Relaxed surfaces of Ni24Ge5Co3 (Pm-3m)

Miller indices refer to the conventional cell with roughly a = 7.0 Å. A slab's termination, or an adsorbate's site, needn't be the most stable one. Unless it was free, the lattice is the bulk crystal's, which may come from another functional.

A (111) slab (9 Co, 15 Ge and 72 Ni atoms, net moment 52.3 μB), relaxed in r2SCAN with the first 32 atoms held:
96
Lattice="9.9553 0 0 4.9776 8.6215 0 0 0 24.1924" pbc="T T F"
Ge 0 0 11.08
Ni 2.496 0 11.08
Co 4.978 0 11.08
Ni 7.459 0 11.08
Ni 1.248 2.162 11.08
Ni 3.73 2.153 11.074
Ni 6.226 2.153 11.074
Ni 8.707 2.162 11.08
Co 2.489 4.311 11.08
Ni 4.978 4.315 11.074
Co 7.466 4.311 11.08
Ni 9.955 4.307 11.086
Ni 3.73 6.46 11.08
Ni 6.226 6.46 11.08
Ni 8.707 6.468 11.086
Ni 11.203 6.468 11.086
Ni 1.248 0.721 13.118
Ni 3.73 0.712 13.112
Ni 6.226 0.712 13.112
Ni 8.707 0.721 13.118
Ni 2.482 2.874 13.112
Ge 4.978 2.874 13.112
Ni 7.474 2.874 13.112
Ge 9.955 2.874 13.112
Ni 3.73 5.035 13.112
Ni 6.226 5.035 13.112
Ni 8.707 5.027 13.106
Ni 11.203 5.027 13.106
Ni 4.978 7.18 13.118
Ge 7.466 7.185 13.112
Ni 9.955 7.189 13.106
Ge 12.444 7.185 13.112
Ge 4.978 2.874 6.867
Ni 3.73 0.708 7.045
Ni 6.225 0.708 7.045
Ni 2.478 2.877 7.045
Ni 7.477 2.877 7.045
Ni 3.726 5.037 7.045
Ni 6.23 5.037 7.045
Ni 1.24 0.716 7.065
Ni 8.716 0.716 7.065
Co 9.955 2.883 7.061
Ni 8.718 5.033 7.068
Ni 11.193 5.033 7.068
Ni 4.978 7.19 7.065
Co 7.474 7.18 7.061
Ni 9.955 7.177 7.068
Co 12.437 7.18 7.061
Ge 2.498 1.442 9.049
Ni 4.978 1.445 9.046
Ge 7.457 1.442 9.049
Ni 9.955 1.445 9.04
Ni 3.74 3.588 9.046
Ni 6.215 3.588 9.046
Ge 4.978 5.737 9.049
Ni 6.229 7.899 9.04
Ni 13.682 7.899 9.04
Ni 8.702 3.589 9.056
Ni 11.208 3.589 9.056
Ni 7.459 5.742 9.056
Ge 9.955 5.748 9.069
Ni 12.452 5.742 9.056
Ni 8.712 7.912 9.056
Ni 11.199 7.912 9.056
Ni 4.978 1.43 15.141
Ni 9.955 1.436 15.134
Ni 3.727 3.596 15.141
Ni 6.228 3.596 15.141
Ni 8.699 3.58 15.14
Ni 11.212 3.58 15.14
Ni 7.45 5.743 15.14
Ni 12.46 5.743 15.14
Ni 6.221 7.904 15.134
Ni 8.707 7.919 15.14
Ni 11.204 7.919 15.14
Ni 13.69 7.904 15.134
Co 2.494 1.44 15.156
Co 7.461 1.44 15.156
Co 4.978 5.742 15.156
Ge 9.955 5.748 15.164
Ni 2.492 0.011 17.115
Ni 7.463 0.011 17.115
Ni 1.256 2.153 17.115
Ni 3.725 2.15 17.127
Ni 6.231 2.15 17.127
Ni 8.699 2.153 17.115
Ni 4.978 4.321 17.127
Ni 9.955 4.308 17.131
Ni 3.741 6.457 17.115
Ni 6.214 6.457 17.115
Ni 8.708 6.468 17.131
Ni 11.202 6.468 17.131
Ge 0 0 17.255
Ge 4.978 0.011 17.278
Ge 2.498 4.305 17.278
Ge 7.457 4.305 17.278

A (100) slab (6 Co, 10 Ge and 48 Ni atoms, net moment 32.7 μB), relaxed in r2SCAN with the first 32 atoms held:
64
Lattice="7.0394 0 0 0 7.0394 0 0 0 26.3441" pbc="T T F"
Ni 1.765 0 10.53
Ni 5.274 0 10.53
Ni 0 1.765 10.53
Ni 3.52 1.755 10.54
Ni 1.755 3.52 10.54
Ni 5.285 3.52 10.54
Ni 0 5.274 10.53
Ni 3.52 5.285 10.54
Ge 0 0 12.295
Ge 3.52 0 12.295
Ni 1.765 1.765 12.295
Ni 5.274 1.765 12.295
Ge 0 3.52 12.295
Co 3.52 3.52 12.295
Ni 1.765 5.274 12.295
Ni 5.274 5.274 12.295
Ni 3.52 1.755 14.049
Ni 1.755 3.52 14.049
Ni 5.285 3.52 14.049
Ni 3.52 5.285 14.049
Ni 1.765 0 14.06
Ni 5.274 0 14.06
Ni 0 1.765 14.06
Ni 0 5.274 14.06
Ge 0 0 15.814
Co 3.52 0 15.814
Ni 1.755 1.755 15.814
Ni 5.285 1.755 15.814
Co 0 3.52 15.814
Ge 3.52 3.52 15.814
Ni 1.755 5.285 15.814
Ni 5.285 5.285 15.814
Ni 1.769 0 7.108
Ni 5.27 0 7.108
Ni 0 1.769 7.108
Ni 3.52 1.759 7.115
Ni 1.759 3.52 7.115
Ni 5.281 3.52 7.115
Ni 0 5.27 7.108
Ni 3.52 5.281 7.115
Co 3.52 0 8.726
Co 0 3.52 8.726
Ge 0 0 8.764
Ni 1.759 1.759 8.788
Ni 5.281 1.759 8.788
Ge 3.52 3.52 8.791
Ni 1.759 5.281 8.788
Ni 5.281 5.281 8.788
Ni 1.773 0 17.545
Ni 5.266 0 17.545
Ni 0 1.773 17.545
Ni 0 5.266 17.545
Ni 3.52 1.76 17.585
Ni 1.76 3.52 17.585
Ni 5.279 3.52 17.585
Ni 3.52 5.279 17.585
Ge 0 0 19.305
Ge 3.52 0 19.32
Ni 1.719 1.719 19.304
Ni 5.321 1.719 19.304
Ge 0 3.52 19.32
Co 3.52 3.52 19.321
Ni 1.719 5.321 19.304
Ni 5.321 5.321 19.304

A (110) slab (9 Co, 15 Ge and 72 Ni atoms, net moment 51.4 μB), relaxed in r2SCAN with the first 32 atoms held:
96
Lattice="7.0394 0 0 0 9.9553 0 0 0 27.7049" pbc="T T F"
Ni 1.765 1.248 11.988
Ni 5.274 1.248 11.988
Ni 1.755 3.73 11.988
Ni 5.285 3.73 11.988
Ni 1.755 6.226 11.988
Ni 5.285 6.226 11.988
Ni 1.765 8.707 11.988
Ni 5.274 8.707 11.988
Ni 0 0 13.236
Ni 3.52 0 13.221
Ge 0 2.489 13.228
Co 3.52 2.489 13.228
Ni 0 4.978 13.221
Ni 3.52 4.978 13.236
Ge 0 7.466 13.228
Co 3.52 7.466 13.228
Ni 1.755 1.248 14.469
Ni 5.285 1.248 14.469
Ni 1.765 3.73 14.469
Ni 5.274 3.73 14.469
Ni 1.765 6.226 14.469
Ni 5.274 6.226 14.469
Ni 1.755 8.707 14.469
Ni 5.285 8.707 14.469
Co 0 0 15.717
Ge 3.52 0 15.717
Ni 0 2.482 15.717
Ni 3.52 2.496 15.717
Ge 0 4.978 15.717
Ge 3.52 4.978 15.717
Ni 0 7.474 15.717
Ni 3.52 7.459 15.717
Ni 1.847 1.24 7.129
Ni 5.193 1.24 7.129
Ni 1.848 3.743 7.135
Ni 5.191 3.743 7.135
Ni 1.848 6.212 7.135
Ni 5.191 6.212 7.135
Ni 1.847 8.716 7.129
Ni 5.193 8.716 7.129
Ge 0 2.495 8.039
Ge 0 7.46 8.039
Ni 0 0 8.18
Co 3.52 2.498 8.208
Ni 0 4.978 8.201
Co 3.52 7.457 8.208
Ni 3.52 0 8.295
Ni 3.52 4.978 8.311
Ni 1.753 1.263 9.495
Ni 5.286 1.263 9.495
Ni 1.732 3.728 9.508
Ni 5.307 3.728 9.508
Ni 1.732 6.228 9.508
Ni 5.307 6.228 9.508
Ni 1.753 8.693 9.495
Ni 5.286 8.693 9.495
Ge 0 0 10.706
Ge 3.52 0 10.736
Ni 0 2.498 10.709
Ni 3.52 2.489 10.746
Co 0 4.978 10.741
Ge 3.52 4.978 10.747
Ni 0 7.458 10.709
Ni 3.52 7.467 10.746
Ni 1.751 1.247 16.974
Ni 5.289 1.247 16.974
Ni 1.768 3.726 16.974
Ni 5.271 3.726 16.974
Ni 1.768 6.229 16.974
Ni 5.271 6.229 16.974
Ni 1.751 8.708 16.974
Ni 5.289 8.708 16.974
Ni 0 0 18.2
Ni 3.52 0 18.195
Ge 0 2.487 18.21
Co 3.52 2.48 18.211
Ni 0 4.978 18.199
Ni 3.52 4.978 18.173
Ge 0 7.468 18.21
Co 3.52 7.475 18.211
Ni 1.777 1.234 19.496
Ni 5.263 1.234 19.496
Ni 1.765 3.729 19.482
Ni 5.274 3.729 19.482
Ni 1.765 6.226 19.482
Ni 5.274 6.226 19.482
Ni 1.777 8.721 19.496
Ni 5.263 8.721 19.496
Ge 3.52 0 20.629
Ni 0 2.441 20.599
Ni 3.52 2.496 20.615
Co 0 4.978 20.598
Ge 3.52 4.978 20.615
Ni 0 7.515 20.599
Ni 3.52 7.459 20.615
Ge 0 0 20.665
